Relaxed structures: bilayer HfSe2

The layers stand free in vacuum.

The bilayer (2 Hf and 4 Se atoms), relaxed in r2SCAN+rVV10:
6
Lattice="3.7541 0 0 -1.8771 3.2512 0 0 0 25.92" pbc="T T F"
Se 1.877 1.084 8.29
Hf 0 0 9.848
Se 0 2.167 11.405
Se 1.877 1.084 14.515
Hf 0 0 16.072
Se 0 2.167 17.63

One layer alone (1 Hf and 2 Se atoms), relaxed in r2SCAN+rVV10:
3
Lattice="3.7541 0 0 -1.8771 3.2512 0 0 0 25.92" pbc="T T F"
Se 1.877 1.084 14.515
Hf 0 0 16.072
Se 0 2.167 17.63
